Relaxed surfaces of RbTiVS4 (Cm)

Miller indices refer to the conventional cell with roughly a = 16.3 Å, b = 3.5 Å, c = 5.9 Å, beta = 96.7°. A slab's termination, or an adsorbate's site, needn't be the most stable one. Unless it was free, the lattice is the bulk crystal's, which may come from another functional.

A (010) slab (10 Rb, 40 S, 10 Ti and 10 V atoms), relaxed in RPBE with the first 14 atoms held:
70
Lattice="11.9867 0 0 -2.0022 16.3895 0 0 0 22.9739" pbc="T T F"
S 5.115 2.754 11.487
S 11.108 2.754 11.487
Ti 2.996 4.102 11.487
Ti 8.99 4.102 11.487
S 1.076 5.554 11.487
S 7.07 5.554 11.487
Rb 4.9 8.195 11.487
Rb 10.893 8.195 11.487
S 1.108 10.863 11.487
S 7.101 10.863 11.487
V -0.873 12.318 11.487
V 5.121 12.318 11.487
S 3.062 13.676 11.487
S 9.056 13.676 11.487
Rb -0.202 6.654 6.294
Rb 5.792 6.654 6.295
S 2.76 5.311 6.41
S 8.753 5.311 6.411
S 3.344 13.338 7.747
S 9.338 13.338 7.747
S 5.464 3.16 7.75
S 11.458 3.16 7.75
S 0.727 11.275 7.789
S 6.721 11.275 7.789
Ti 3.473 4.163 8.147
Ti 9.466 4.163 8.148
V -0.944 12.344 8.673
V 5.049 12.344 8.673
Rb 5.566 0.021 9.088
Rb 11.559 0.021 9.089
S 2.151 2.784 9.608
S 8.144 2.784 9.608
Ti 2.015 12.297 9.736
Ti 8.008 12.297 9.736
S 4.185 5.619 9.763
S 10.179 5.619 9.763
V 0.112 4.063 9.909
V 6.105 4.063 9.909
S 4.001 10.807 9.869
S 9.994 10.807 9.87
S 0.126 13.896 9.879
S 6.12 13.896 9.879
V 0.112 4.063 13.065
V 6.105 4.063 13.065
S 4.001 10.807 13.104
S 9.994 10.807 13.104
S 0.126 13.896 13.095
S 6.12 13.896 13.095
S 4.185 5.619 13.211
S 10.179 5.619 13.211
Ti 2.015 12.297 13.238
Ti 8.008 12.297 13.238
S 2.151 2.784 13.366
S 8.144 2.784 13.366
Rb 5.566 0.021 13.885
Rb 11.559 0.021 13.885
V -0.944 12.344 14.301
V 5.049 12.344 14.301
Ti 3.473 4.163 14.827
Ti 9.466 4.163 14.826
S 5.464 3.16 15.224
S 11.458 3.16 15.224
S 0.727 11.275 15.185
S 6.721 11.275 15.185
S 3.344 13.338 15.227
S 9.338 13.338 15.227
S 2.76 5.311 16.564
S 8.753 5.311 16.563
Rb -0.202 6.654 16.68
Rb 5.792 6.654 16.679

A (010) slab with N added as an adsorbate (1 N, 10 Rb, 40 S, 10 Ti and 10 V atoms, net moment 0.7 μB), relaxed in RPBE with the first 42 atoms held:
71
Lattice="11.9867 0 0 -2.0022 16.3895 0 0 0 22.9739" pbc="T T F"
Rb -0.202 6.654 5.044
Rb 5.792 6.654 5.045
S 2.76 5.311 5.16
S 8.753 5.311 5.161
S 5.464 3.16 6.5
S 11.458 3.16 6.5
S 0.727 11.275 6.539
S 6.721 11.275 6.539
S 3.344 13.338 6.497
S 9.338 13.338 6.497
Ti 3.473 4.163 6.897
Ti 9.466 4.163 6.898
V -0.944 12.344 7.423
V 5.049 12.344 7.423
Rb 5.566 0.021 7.838
Rb 11.559 0.021 7.839
S 2.151 2.784 8.358
S 8.144 2.784 8.358
S 4.185 5.619 8.513
S 10.179 5.619 8.513
Ti 2.015 12.297 8.486
Ti 8.008 12.297 8.486
S 4.001 10.807 8.619
S 9.994 10.807 8.62
S 0.126 13.896 8.629
S 6.12 13.896 8.629
V 0.112 4.063 8.659
V 6.105 4.063 8.659
S 5.115 2.754 10.237
S 11.108 2.754 10.237
Ti 2.996 4.102 10.237
Ti 8.99 4.102 10.237
S 1.076 5.554 10.237
S 7.07 5.554 10.237
Rb 4.9 8.195 10.237
Rb 10.893 8.195 10.237
S 1.108 10.863 10.237
S 7.101 10.863 10.237
V -0.873 12.318 10.237
V 5.121 12.318 10.237
S 3.062 13.676 10.237
S 9.056 13.676 10.237
V 6.018 4.1 11.836
S 2.115 2.564 11.942
S 4.132 5.656 11.913
S 4.006 10.804 11.852
S 9.987 10.781 11.858
S 0.132 13.88 11.861
S 6.118 13.885 11.85
S 10.271 5.561 11.981
Ti 2.024 12.298 11.992
Ti 8.019 12.289 11.987
S 8.055 2.85 12.158
V 0.379 4.223 12.231
Rb 9.495 16.353 12.503
Rb 5.561 0.067 12.719
V -0.935 12.316 13.056
V 5.057 12.332 13.056
Ti 3.184 4.144 13.325
N 1.223 5.087 13.489
Ti 9.466 4.139 13.598
S 0.729 11.223 13.947
S 6.723 11.241 13.929
S 11.267 2.862 13.996
S 5.181 3.252 14.019
S 3.346 13.326 13.981
S 9.345 13.303 13.984
Rb -0.884 7.771 14.67
S 1.98 5.531 14.917
S 8.726 5.425 15.25
Rb 5.713 6.531 15.169

A (010) slab (10 Rb, 40 S, 10 Ti and 10 V atoms), relaxed in RPBE with the first 42 atoms held:
70
Lattice="11.9867 0 0 -2.0022 16.3895 0 0 0 22.9739" pbc="T T F"
Rb -0.202 6.654 5.044
Rb 5.792 6.654 5.045
S 2.76 5.311 5.16
S 8.753 5.311 5.161
S 5.464 3.16 6.5
S 11.458 3.16 6.5
S 0.727 11.275 6.539
S 6.721 11.275 6.539
S 3.344 13.338 6.497
S 9.338 13.338 6.497
Ti 3.473 4.163 6.897
Ti 9.466 4.163 6.898
V -0.944 12.344 7.423
V 5.049 12.344 7.423
Rb 5.566 0.021 7.838
Rb 11.559 0.021 7.839
S 2.151 2.784 8.358
S 8.144 2.784 8.358
S 4.185 5.619 8.513
S 10.179 5.619 8.513
Ti 2.015 12.297 8.486
Ti 8.008 12.297 8.486
S 4.001 10.807 8.619
S 9.994 10.807 8.62
S 0.126 13.896 8.629
S 6.12 13.896 8.629
V 0.112 4.063 8.659
V 6.105 4.063 8.659
S 5.115 2.754 10.237
S 11.108 2.754 10.237
Ti 2.996 4.102 10.237
Ti 8.99 4.102 10.237
S 1.076 5.554 10.237
S 7.07 5.554 10.237
Rb 4.9 8.195 10.237
Rb 10.893 8.195 10.237
S 1.108 10.863 10.237
S 7.101 10.863 10.237
V -0.873 12.318 10.237
V 5.121 12.318 10.237
S 3.062 13.676 10.237
S 9.056 13.676 10.237
V 0.121 4.051 11.814
V 6.097 4.07 11.819
S 0.131 13.892 11.848
S 6.122 13.902 11.832
S 4.009 10.818 11.86
S 9.992 10.801 11.853
S 4.166 5.603 11.958
S 10.196 5.621 11.975
Ti 2.014 12.298 11.998
Ti 8.022 12.298 11.987
S 2.154 2.757 12.093
S 8.143 2.795 12.125
Rb 5.602 0.004 12.579
Rb 9.596 16.386 12.599
V 5.05 12.364 13.049
V -0.934 12.332 13.051
Ti 3.451 4.141 13.561
Ti 9.501 4.147 13.583
S 11.471 3.102 13.944
S 0.738 11.261 13.939
S 6.721 11.311 13.934
S 5.433 3.108 13.969
S 9.346 13.336 13.97
S 3.343 13.356 13.976
Rb -0.179 6.876 15.158
S 2.681 5.228 15.314
S 8.857 5.267 15.368
Rb 5.801 5.475 16.399
